Relaxed structures from a DFT study of In on Si's site next to interstitial Li in Si (Fd-3m)

They can include metastable forms and reference structures, such as a clean host or a free molecule. Learned potentials proposed many of the starting structures, and made any amorphous part.

A periodic cell (InLiSi255), relaxed in HSE06:
257
Lattice="-10.8781 10.8781 10.8781 10.8781 -10.8781 10.8781 10.8781 10.8781 -10.8781" pbc="T T T"
In 10.765 10.765 -10.766
Si 9.344 9.344 -9.344
Si 10.865 8.102 -8.102
Si 8.101 10.865 -8.102
Si 9.515 6.754 -6.754
Si 14.952 6.801 -6.802
Si 6.754 9.516 -6.754
Si 6.801 14.953 -6.801
Si 5.44 5.441 -5.441
Si 10.877 5.409 -5.409
Si 16.312 5.441 -5.441
Si 8.153 8.154 -5.432
Si 5.409 10.878 -5.409
Si 10.877 10.877 -5.437
Si 5.441 16.312 -5.441
Si 4.081 4.082 -4.082
Si 9.518 4.06 -4.06
Si 14.952 4.081 -4.081
Si 6.796 6.797 -4.073
Si 12.236 6.799 -4.08
Si 4.059 9.518 -4.06
Si 9.516 9.516 -4.079
Si 6.798 12.237 -4.08
Si 4.08 14.953 -4.081
Si 5.445 2.725 -2.725
Si 10.88 2.708 -2.708
Si 16.311 2.722 -2.722
Si 2.725 5.445 -2.725
Si 8.16 5.437 -2.717
Si 13.595 5.441 -2.72
Si 5.437 8.16 -2.716
Si 10.877 8.158 -2.72
Si 2.707 10.88 -2.708
Si 8.158 10.878 -2.72
Si 5.441 13.595 -2.72
Si 2.722 16.312 -2.722
Si 4.097 1.361 -1.361
Si 9.519 1.354 -1.354
Si 14.957 1.36 -1.36
Si 1.361 4.098 -1.361
Si 6.804 4.08 -1.357
Si 12.238 4.079 -1.359
Si 17.649 4.1 -1.356
Si 4.08 6.804 -1.356
Si 9.52 6.799 -1.359
Si 1.353 9.519 -1.354
Si 6.799 9.52 -1.359
Si 4.078 12.238 -1.359
Si 1.36 14.957 -1.36
Si 4.1 17.65 -1.356
Li 1.331 1.331 -1.332
Si 5.442 -0.007 0.007
Si 10.879 -0.002 0.001
Si 16.315 -0.001 0.001
Si 8.161 2.719 0.002
Si 13.598 2.719 -0.001
Si -0.007 5.442 0.007
Si 10.878 5.439 0
Si 5.468 5.469 -0.003
Si 16.298 5.455 0
Si 2.718 8.161 0.002
Si 8.168 8.168 -0.001
Si -0.002 10.879 0.002
Si 5.438 10.879 0
Si 10.876 10.876 -0.001
Si 2.718 13.598 -0.001
Si -0.001 16.315 0.001
Si 5.455 16.299 0
Si 2.794 2.794 0.05
Si 4.072 -1.36 1.36
Si 9.516 -1.356 1.356
Si 14.956 -1.362 1.361
Si 1.444 1.445 1.433
Si 6.8 1.361 1.361
Si 12.239 1.357 1.357
Si 17.682 1.354 1.355
Si -1.36 4.073 1.36
Si 4.139 4.139 1.392
Si 9.52 4.079 1.361
Si 14.958 4.077 1.359
Si 1.361 6.801 1.361
Si 6.816 6.817 1.364
Si 12.238 6.798 1.36
Si -1.356 9.517 1.356
Si 4.079 9.52 1.361
Si 9.522 9.522 1.361
Si 1.356 12.239 1.357
Si 6.798 12.238 1.36
Si -1.362 14.957 1.361
Si 4.076 14.958 1.359
Si 1.354 17.683 1.355
Si 5.436 -2.718 2.718
Si 10.879 -2.71 2.71
Si 16.309 -2.724 2.724
Si 2.746 0.015 2.742
Si 8.158 -0.001 2.721
Si 13.598 0 2.72
Si 0.015 2.747 2.742
Si 5.451 2.716 2.735
Si 10.877 2.712 2.714
Si 16.321 2.715 2.715
Si -2.718 5.437 2.718
Si 8.162 5.441 2.721
Si 13.597 5.433 2.715
Si 2.716 5.451 2.735
Si -0.001 8.158 2.721
Si 5.441 8.162 2.721
Si 10.877 8.157 2.72
Si -2.71 10.879 2.71
Si 2.712 10.878 2.714
Si 8.157 10.878 2.72
Si -0.001 13.598 2.72
Si 5.433 13.597 2.716
Si -2.725 16.31 2.724
Si 2.714 16.322 2.715
Si 9.514 -4.061 4.061
Si 14.95 -4.082 4.081
Si 1.354 -1.355 4.073
Si 6.796 -1.358 4.079
Si 12.236 -1.358 4.079
Si -1.356 1.354 4.073
Si 4.1 1.356 4.106
Si 9.518 1.36 4.08
Si 14.957 1.358 4.08
Si 1.356 4.1 4.106
Si 6.806 4.083 4.087
Si 12.237 4.068 4.069
Si -1.359 6.797 4.079
Si 4.083 6.807 4.087
Si 9.519 6.799 4.081
Si 14.961 6.791 4.071
Si -4.062 9.514 4.061
Si 1.359 9.518 4.08
Si 6.798 9.52 4.081
Si -1.358 12.237 4.079
Si 4.067 12.238 4.069
Si -4.082 14.951 4.081
Si 1.358 14.958 4.079
Si 6.79 14.961 4.071
Si 10.88 -5.409 5.409
Si 2.714 -2.715 5.434
Si 8.157 -2.716 5.437
Si 13.594 -2.718 5.441
Si 10.877 0.001 5.439
Si -2.716 2.715 5.435
Si 2.722 2.722 5.444
Si 8.162 2.719 5.445
Si 13.597 2.717 5.437
Si 5.441 5.441 5.444
Si 10.878 5.421 5.423
Si 13.594 8.143 5.427
Si -2.716 8.157 5.437
Si 2.718 8.162 5.445
Si 8.16 8.16 5.441
Si -5.41 10.881 5.409
Si 0 10.878 5.439
Si 5.42 10.878 5.423
Si 10.871 10.871 5.436
Si -2.718 13.594 5.441
Si 2.717 13.598 5.437
Si 8.143 13.595 5.427
Si 5.455 0 5.457
Si 0 5.455 5.457
Si 9.485 -6.739 6.739
Si -6.739 9.486 6.739
Si 6.79 -4.071 6.795
Si 12.234 -4.074 6.798
Si 4.076 -1.359 6.798
Si 9.517 -1.358 6.799
Si 1.359 1.36 6.799
Si 6.808 1.36 6.81
Si 12.236 1.36 6.799
Si -1.359 4.077 6.798
Si 4.08 4.081 6.803
Si 9.519 4.08 6.801
Si -4.072 6.791 6.795
Si 1.359 6.809 6.81
Si 6.801 6.801 6.803
Si 12.234 6.771 6.778
Si -1.359 9.517 6.799
Si 4.079 9.519 6.801
Si 9.518 9.518 6.805
Si -4.075 12.234 6.798
Si 1.36 12.237 6.799
Si 6.771 12.234 6.778
Si 10.827 -8.084 8.084
Si 10.893 8.135 8.131
Si -8.084 10.828 8.084
Si 8.135 10.894 8.131
Si 8.143 -5.427 8.162
Si 5.433 -2.716 8.159
Si 10.875 -2.717 8.159
Si 2.718 0 8.158
Si 8.164 0 8.166
Si 0 2.719 8.158
Si 5.441 2.72 8.161
Si 10.878 2.72 8.159
Si -2.716 5.433 8.159
Si 2.719 5.441 8.161
Si 8.163 5.444 8.163
Si -5.428 8.143 8.162
Si -0.001 8.164 8.166
Si 5.443 8.163 8.163
Si -2.717 10.876 8.159
Si 2.72 10.879 8.159
Si 9.444 -9.433 9.433
Si -9.433 9.444 9.433
Si 4.067 -4.069 9.518
Si 9.516 -4.077 9.517
Si 1.356 -1.358 9.517
Si 6.798 -1.36 9.518
Si -1.358 1.357 9.517
Si 4.078 1.358 9.518
Si 9.52 1.361 9.521
Si -4.07 4.068 9.518
Si 1.358 4.079 9.518
Si 6.798 4.08 9.519
Si -1.361 6.798 9.518
Si 4.079 6.799 9.519
Si 9.523 6.805 9.524
Si -4.078 9.517 9.517
Si 1.361 9.521 9.521
Si 6.804 9.523 9.524
Si 8.135 -8.131 10.863
Si 2.712 -2.714 10.878
Si 8.157 -2.72 10.878
Si 5.438 0 10.877
Si -2.714 2.712 10.878
Si 2.707 2.708 10.876
Si 8.158 2.72 10.878
Si -0.001 5.439 10.877
Si 5.409 5.409 10.878
Si -8.132 8.135 10.863
Si 8.101 8.102 10.891
Si -2.72 8.157 10.878
Si 2.72 8.158 10.878
Si 6.798 -4.082 12.236
Si 4.079 -1.361 12.236
Si 1.353 1.354 12.237
Si 6.799 1.359 12.236
Si -1.361 4.079 12.236
Si 4.059 4.06 12.238
Si -4.082 6.799 12.236
Si 1.358 6.799 12.236
Si 6.754 6.754 12.24
Si 5.441 -2.721 13.594
Si 2.718 -0.002 13.595
Si -0.003 2.719 13.595
Si 5.437 2.716 13.596
Si -2.721 5.441 13.594
Si 2.716 5.437 13.596
Si 1.361 -1.361 14.955
Si -1.362 1.361 14.955
Si 4.08 1.356 14.952
Si 1.356 4.08 14.952
Si 2.725 2.725 16.311
Si 1.361 1.361 17.659

A periodic cell (InLiSi255), relaxed in DD-r2SCAN (8.5% exact exchange):
257
Lattice="-10.8755 10.8755 10.8755 10.8755 -10.8755 10.8755 10.8755 10.8755 -10.8755" pbc="T T T"
In 10.766 10.766 -10.766
Si 9.346 9.346 -9.346
Si 10.862 8.102 -8.101
Si 8.101 10.863 -8.101
Si 9.513 6.754 -6.754
Si 6.753 9.514 -6.754
Si 5.439 5.439 -5.439
Si 10.875 5.409 -5.409
Si 16.308 5.44 -5.44
Si 8.151 8.152 -5.43
Si 5.408 10.875 -5.409
Si 5.44 16.308 -5.44
Si 4.08 4.081 -4.081
Si 9.516 4.059 -4.059
Si 14.949 4.08 -4.08
Si 6.795 6.795 -4.071
Si 12.233 6.797 -4.078
Si 4.059 9.516 -4.059
Si 9.514 9.515 -4.078
Si 6.796 12.234 -4.078
Si 4.079 14.949 -4.08
Si 5.444 2.725 -2.724
Si 10.877 2.708 -2.707
Si 16.308 2.722 -2.722
Si 2.724 5.444 -2.724
Si 8.158 5.436 -2.716
Si 13.592 5.44 -2.719
Si 5.436 8.159 -2.716
Si 10.875 8.157 -2.72
Si 2.707 10.878 -2.708
Si 8.156 10.875 -2.72
Si 5.44 13.592 -2.719
Si 2.721 16.308 -2.722
Si 4.097 1.361 -1.361
Si 9.516 1.354 -1.354
Si 14.953 1.36 -1.36
Si 1.36 4.098 -1.361
Si 6.802 4.08 -1.356
Si 12.235 4.078 -1.358
Si 17.645 4.099 -1.356
Si 4.079 6.803 -1.356
Si 9.518 6.798 -1.358
Si 1.353 9.517 -1.354
Si 6.797 9.518 -1.358
Si 4.077 12.236 -1.358
Si 1.359 14.954 -1.36
Si 4.099 17.646 -1.356
Li 1.333 1.333 -1.333
Si 5.441 -0.007 0.007
Si 10.876 -0.001 0.002
Si 16.311 -0.001 0.001
Si 8.159 2.718 0.002
Si 13.595 2.718 0
Si -0.007 5.442 0.007
Si 10.876 5.438 0
Si 5.467 5.467 -0.002
Si 16.295 5.454 0
Si 2.718 8.159 0.002
Si 8.166 8.166 -0.001
Si -0.002 10.877 0.002
Si 5.437 10.876 0
Si 10.874 10.874 -0.001
Si 2.718 13.595 0
Si -0.001 16.312 0.001
Si 5.453 16.295 0
Si 2.792 2.793 0.051
Si 4.072 -1.36 1.36
Si 9.514 -1.356 1.356
Si 14.953 -1.361 1.361
Si 1.443 1.444 1.434
Si 6.799 1.361 1.361
Si 12.236 1.357 1.357
Si 17.678 1.354 1.355
Si -1.36 4.072 1.36
Si 4.137 4.138 1.392
Si 9.517 4.079 1.36
Si 14.954 4.076 1.358
Si 1.361 6.8 1.361
Si 6.815 6.815 1.363
Si 12.235 6.797 1.36
Si -1.356 9.515 1.356
Si 4.078 9.518 1.36
Si 9.519 9.52 1.361
Si 1.356 12.236 1.357
Si 6.796 12.235 1.36
Si -1.362 14.953 1.361
Si 4.075 14.955 1.358
Si 1.354 17.679 1.355
Si 5.435 -2.717 2.717
Si 10.876 -2.709 2.709
Si 16.306 -2.724 2.724
Si 2.746 0.015 2.742
Si 8.156 0 2.72
Si 13.595 0 2.719
Si 0.015 2.746 2.742
Si 5.45 2.716 2.734
Si 10.875 2.712 2.713
Si 16.317 2.714 2.715
Si -2.718 5.436 2.717
Si 8.16 5.44 2.72
Si 13.593 5.432 2.715
Si 2.716 5.45 2.734
Si -0.001 8.157 2.72
Si 5.44 8.161 2.72
Si 10.875 8.155 2.719
Si -2.71 10.877 2.709
Si 2.711 10.876 2.713
Si 8.155 10.875 2.719
Si -0.001 13.595 2.719
Si 5.432 13.594 2.715
Si -2.724 16.306 2.724
Si 2.714 16.318 2.715
Si 4.073 -4.076 4.076
Si 9.512 -4.06 4.061
Si 14.947 -4.08 4.081
Si 1.354 -1.355 4.073
Si 6.795 -1.358 4.079
Si 12.234 -1.357 4.078
Si -1.356 1.354 4.073
Si 4.099 1.356 4.105
Si 9.515 1.36 4.079
Si 14.954 1.358 4.079
Si -4.076 4.074 4.076
Si 1.355 4.099 4.105
Si 6.805 4.083 4.086
Si 12.234 4.067 4.068
Si -1.358 6.795 4.079
Si 4.082 6.805 4.086
Si 9.517 6.797 4.08
Si 14.958 6.789 4.07
Si -4.061 9.512 4.061
Si 1.359 9.516 4.079
Si 6.797 9.518 4.08
Si -1.358 12.234 4.078
Si 4.066 12.235 4.068
Si -4.081 14.947 4.081
Si 1.358 14.954 4.079
Si 6.789 14.958 4.07
Si 10.878 -5.408 5.409
Si 2.714 -2.715 5.434
Si 8.155 -2.715 5.436
Si 13.591 -2.717 5.44
Si -0.001 -0.001 5.439
Si 10.875 0.001 5.438
Si -2.715 2.714 5.434
Si 2.721 2.722 5.443
Si 8.16 2.718 5.444
Si 13.594 2.717 5.435
Si 5.44 5.44 5.443
Si 10.876 5.42 5.422
Si 13.591 8.141 5.426
Si -2.715 8.155 5.436
Si 2.718 8.161 5.444
Si 8.158 8.158 5.44
Si -5.409 10.878 5.409
Si 0 10.875 5.438
Si 5.419 10.876 5.422
Si 10.868 10.869 5.434
Si -2.717 13.592 5.44
Si 2.716 13.595 5.435
Si 8.141 13.592 5.426
Si 5.453 0.001 5.456
Si 0 5.454 5.456
Si 9.483 -6.738 6.738
Si -6.738 9.484 6.738
Si 6.789 -4.07 6.793
Si 12.231 -4.073 6.796
Si 4.075 -1.358 6.797
Si 9.515 -1.358 6.797
Si 1.359 1.36 6.797
Si 6.807 1.359 6.809
Si 12.233 1.36 6.798
Si -1.359 4.076 6.797
Si 4.079 4.08 6.802
Si 9.517 4.079 6.8
Si -4.071 6.789 6.793
Si 1.359 6.807 6.809
Si 6.799 6.8 6.802
Si 12.231 6.77 6.777
Si -1.358 9.515 6.797
Si 4.078 9.517 6.8
Si 9.515 9.516 6.803
Si -4.073 12.232 6.796
Si 1.36 12.234 6.798
Si 6.77 12.232 6.777
Si 10.824 -8.083 8.083
Si 10.89 8.134 8.129
Si -8.083 10.825 8.083
Si 8.133 10.891 8.129
Si 8.141 -5.425 8.159
Si 5.432 -2.715 8.157
Si 10.873 -2.716 8.158
Si 2.718 0.001 8.156
Si 8.162 0 8.164
Si 0 2.718 8.156
Si 5.44 2.719 8.159
Si 10.876 2.72 8.158
Si -2.715 5.432 8.157
Si 2.718 5.44 8.159
Si 8.16 5.442 8.161
Si -5.426 8.141 8.16
Si -0.001 8.163 8.164
Si 5.442 8.161 8.161
Si -2.717 10.874 8.158
Si 2.719 10.876 8.158
Si 9.441 -9.432 9.432
Si -9.432 9.442 9.432
Si 4.066 -4.068 9.516
Si 9.514 -4.076 9.514
Si 1.356 -1.357 9.515
Si 6.796 -1.359 9.516
Si -1.357 1.357 9.515
Si 4.077 1.358 9.516
Si 9.518 1.361 9.519
Si -4.069 4.067 9.516
Si 1.358 4.078 9.516
Si 6.796 4.079 9.517
Si -1.36 6.797 9.516
Si 4.078 6.797 9.517
Si 9.52 6.803 9.522
Si -4.076 9.515 9.514
Si 1.36 9.519 9.519
Si 6.802 9.521 9.522
Si 8.133 -8.129 10.86
Si 2.711 -2.713 10.876
Si 8.155 -2.719 10.876
Si 5.437 0 10.875
Si -2.714 2.712 10.876
Si 2.707 2.708 10.874
Si 8.156 2.72 10.876
Si -0.001 5.438 10.875
Si 5.408 5.409 10.876
Si -8.13 8.134 10.86
Si 8.101 8.102 10.889
Si -2.719 8.155 10.876
Si 2.719 8.157 10.876
Si 6.797 -4.08 12.233
Si 4.078 -1.36 12.233
Si 1.353 1.354 12.234
Si 6.797 1.359 12.233
Si -1.361 4.079 12.233
Si 4.059 4.059 12.235
Si -4.081 6.797 12.233
Si 1.358 6.798 12.233
Si 6.753 6.754 12.237
Si 5.439 -2.72 13.591
Si 2.718 -0.002 13.592
Si -0.003 2.718 13.592
Si 5.436 2.716 13.592
Si -2.721 5.44 13.591
Si 2.715 5.436 13.592
Si 4.079 1.356 14.949
Si 1.356 4.08 14.949
Si 1.361 -1.361 14.952
Si -1.362 1.361 14.952
Si 2.724 2.725 16.307
Si 1.36 1.361 17.653

A periodic cell (InLiSi255), relaxed in r2SCAN:
257
Lattice="-10.8885 10.8885 10.8885 10.8885 -10.8885 10.8885 10.8885 10.8885 -10.8885" pbc="T T T"
In 10.777 10.778 -10.778
Si 9.356 9.356 -9.356
Si 10.875 8.111 -8.111
Si 8.11 10.876 -8.111
Si 9.525 6.762 -6.761
Si 6.761 9.525 -6.762
Si 5.445 5.446 -5.446
Si 10.888 5.415 -5.415
Si 16.327 5.447 -5.446
Si 8.161 8.162 -5.437
Si 5.415 10.888 -5.415
Si 5.446 16.328 -5.446
Si 4.085 4.086 -4.086
Si 9.527 4.064 -4.064
Si 14.967 4.085 -4.085
Si 6.803 6.803 -4.076
Si 12.248 6.805 -4.083
Si 4.064 9.528 -4.064
Si 9.525 9.526 -4.082
Si 6.805 12.248 -4.083
Si 4.084 14.967 -4.085
Si 5.45 2.728 -2.728
Si 10.89 2.711 -2.711
Si 16.327 2.725 -2.725
Si 8.168 5.443 -2.719
Si 13.608 5.447 -2.722
Si 2.727 5.451 -2.728
Si 5.442 8.169 -2.719
Si 10.888 8.166 -2.723
Si 2.71 10.891 -2.711
Si 8.166 10.888 -2.723
Si 5.446 13.608 -2.722
Si 2.724 16.328 -2.725
Si 4.102 1.363 -1.362
Si 9.528 1.355 -1.355
Si 14.971 1.361 -1.361
Si 1.362 4.103 -1.362
Si 6.81 4.084 -1.358
Si 12.25 4.083 -1.36
Si 17.666 4.104 -1.357
Si 4.084 6.811 -1.358
Si 9.529 6.806 -1.36
Si 1.355 9.528 -1.355
Si 6.806 9.53 -1.36
Si 4.082 12.25 -1.36
Si 1.361 14.972 -1.361
Si 4.104 17.667 -1.357
Li 1.335 1.336 -1.335
Si 5.448 -0.007 0.007
Si 10.889 -0.001 0.002
Si 16.331 -0.001 0.001
Si 8.168 2.721 0.002
Si 13.611 2.721 0
Si -0.007 5.448 0.007
Si 10.889 5.444 0
Si 5.473 5.474 -0.002
Si 16.314 5.46 0
Si 2.721 8.169 0.002
Si 8.176 8.176 -0.001
Si -0.002 10.89 0.002
Si 5.444 10.889 0
Si 10.887 10.887 -0.001
Si 2.721 13.611 0
Si -0.001 16.331 0.001
Si 5.46 16.315 0
Si 2.796 2.797 0.051
Si 4.077 -1.361 1.361
Si 9.526 -1.357 1.357
Si 14.971 -1.363 1.363
Si 1.445 1.446 1.436
Si 6.807 1.363 1.363
Si 12.25 1.358 1.359
Si 17.699 1.356 1.357
Si -1.362 4.077 1.361
Si 4.142 4.143 1.394
Si 9.529 4.084 1.362
Si 14.972 4.081 1.36
Si 1.362 6.808 1.363
Si 6.823 6.823 1.365
Si 12.249 6.805 1.361
Si -1.358 9.526 1.357
Si 4.083 9.529 1.362
Si 9.531 9.531 1.363
Si 6.804 12.25 1.361
Si 1.358 12.251 1.359
Si -1.363 14.971 1.363
Si 4.08 14.972 1.36
Si 1.355 17.7 1.357
Si 5.442 -2.72 2.721
Si 10.889 -2.712 2.713
Si 16.325 -2.727 2.727
Si 2.749 0.015 2.745
Si 8.166 0 2.724
Si 13.611 0 2.722
Si 0.015 2.75 2.745
Si 5.456 2.719 2.738
Si 10.888 2.715 2.716
Si 16.337 2.718 2.718
Si -2.721 5.442 2.721
Si 8.17 5.447 2.724
Si 13.609 5.439 2.718
Si 2.719 5.457 2.738
Si -0.001 8.166 2.724
Si 5.446 8.17 2.724
Si 10.888 8.165 2.722
Si -2.713 10.89 2.713
Si 2.714 10.889 2.716
Si 8.165 10.888 2.722
Si -0.001 13.612 2.722
Si 5.438 13.61 2.718
Si -2.727 16.326 2.727
Si 2.717 16.337 2.718
Si 4.078 -4.08 4.081
Si 9.523 -4.065 4.065
Si 14.965 -4.085 4.085
Si 1.355 -1.356 4.078
Si 6.803 -1.359 4.084
Si 12.248 -1.359 4.083
Si -1.357 1.356 4.078
Si 4.104 1.358 4.11
Si 9.527 1.361 4.084
Si 14.971 1.36 4.084
Si -4.081 4.079 4.081
Si 1.357 4.104 4.11
Si 6.813 4.087 4.091
Si 12.249 4.072 4.073
Si -1.36 6.803 4.084
Si 4.087 6.814 4.091
Si 9.529 6.805 4.085
Si 14.975 6.797 4.075
Si -4.066 9.524 4.065
Si 1.361 9.527 4.084
Si 6.805 9.529 4.085
Si -1.359 12.249 4.083
Si 4.071 12.249 4.073
Si -4.086 14.965 4.085
Si 1.359 14.972 4.084
Si 6.797 14.976 4.075
Si 10.89 -5.415 5.415
Si 2.717 -2.718 5.44
Si 8.165 -2.718 5.442
Si 13.607 -2.72 5.446
Si -0.001 -0.001 5.446
Si 10.888 0.001 5.445
Si -2.718 2.718 5.44
Si 2.724 2.725 5.45
Si 13.61 2.72 5.442
Si 5.446 5.447 5.45
Si 10.889 5.426 5.428
Si -2.719 8.165 5.442
Si 8.168 8.168 5.447
Si 13.607 8.151 5.432
Si -5.415 10.891 5.415
Si 0 10.888 5.445
Si 5.426 10.889 5.428
Si 10.881 10.882 5.441
Si -2.72 13.608 5.446
Si 2.719 13.611 5.442
Si 8.15 13.608 5.432
Si 5.46 0.001 5.462
Si 8.17 2.722 5.45
Si 0 5.46 5.462
Si 2.721 8.171 5.45
Si 9.494 -6.745 6.746
Si -6.746 9.495 6.746
Si 6.797 -4.075 6.801
Si 12.246 -4.078 6.804
Si 4.08 -1.36 6.805
Si 9.526 -1.359 6.805
Si 1.361 1.361 6.805
Si 6.815 1.361 6.817
Si 12.248 1.362 6.806
Si -1.36 4.081 6.805
Si 4.084 4.085 6.81
Si 9.528 4.084 6.808
Si -4.075 6.797 6.801
Si 1.36 6.815 6.817
Si 6.808 6.808 6.81
Si 12.245 6.778 6.785
Si -1.36 9.527 6.805
Si 4.083 9.529 6.808
Si 9.527 9.527 6.811
Si -4.078 12.246 6.804
Si 1.361 12.248 6.806
Si 6.778 12.246 6.785
Si 10.837 -8.092 8.092
Si 10.903 8.143 8.139
Si -8.093 10.838 8.092
Si 8.143 10.904 8.139
Si 8.15 -5.432 8.169
Si 5.438 -2.718 8.167
Si 10.886 -2.719 8.167
Si 2.721 0.001 8.166
Si 8.172 0 8.174
Si 0 2.721 8.166
Si 5.446 2.722 8.169
Si 10.889 2.723 8.167
Si -2.719 5.439 8.167
Si 2.722 5.447 8.169
Si 8.17 5.449 8.171
Si -5.432 8.151 8.169
Si 0 8.172 8.174
Si 5.448 8.171 8.171
Si -2.72 10.886 8.167
Si 2.722 10.889 8.167
Si 9.452 -9.443 9.443
Si -9.443 9.453 9.443
Si 4.071 -4.073 9.528
Si 9.525 -4.081 9.526
Si 1.358 -1.358 9.526
Si 6.804 -1.361 9.527
Si -1.359 1.358 9.526
Si 4.082 1.36 9.527
Si 9.529 1.362 9.531
Si -4.074 4.072 9.528
Si 1.359 4.083 9.527
Si 6.805 4.083 9.529
Si -1.362 6.805 9.527
Si 4.083 6.805 9.529
Si 9.531 6.811 9.533
Si -4.081 9.526 9.526
Si 1.362 9.53 9.531
Si 6.81 9.532 9.533
Si 8.143 -8.139 10.873
Si 2.714 -2.716 10.889
Si 8.165 -2.722 10.889
Si 5.444 0 10.888
Si -2.717 2.715 10.889
Si 2.71 2.711 10.887
Si 8.166 2.723 10.889
Si -0.001 5.444 10.888
Si 5.415 5.415 10.889
Si -8.139 8.143 10.873
Si 8.11 8.111 10.901
Si -2.723 8.165 10.889
Si 2.723 8.166 10.889
Si 6.805 -4.085 12.248
Si 4.083 -1.362 12.248
Si 1.355 1.355 12.249
Si 6.806 1.36 12.247
Si -1.362 4.084 12.248
Si 4.064 4.064 12.25
Si -4.086 6.805 12.248
Si 1.36 6.806 12.247
Si 6.761 6.762 12.252
Si 5.446 -2.723 13.607
Si 2.721 -0.002 13.608
Si -0.003 2.721 13.608
Si 5.442 2.719 13.608
Si -2.724 5.447 13.607
Si 2.719 5.443 13.608
Si 1.362 -1.363 14.969
Si -1.363 1.363 14.969
Si 4.084 1.358 14.966
Si 1.357 4.084 14.966
Si 2.727 2.728 16.326
Si 1.362 1.363 17.674
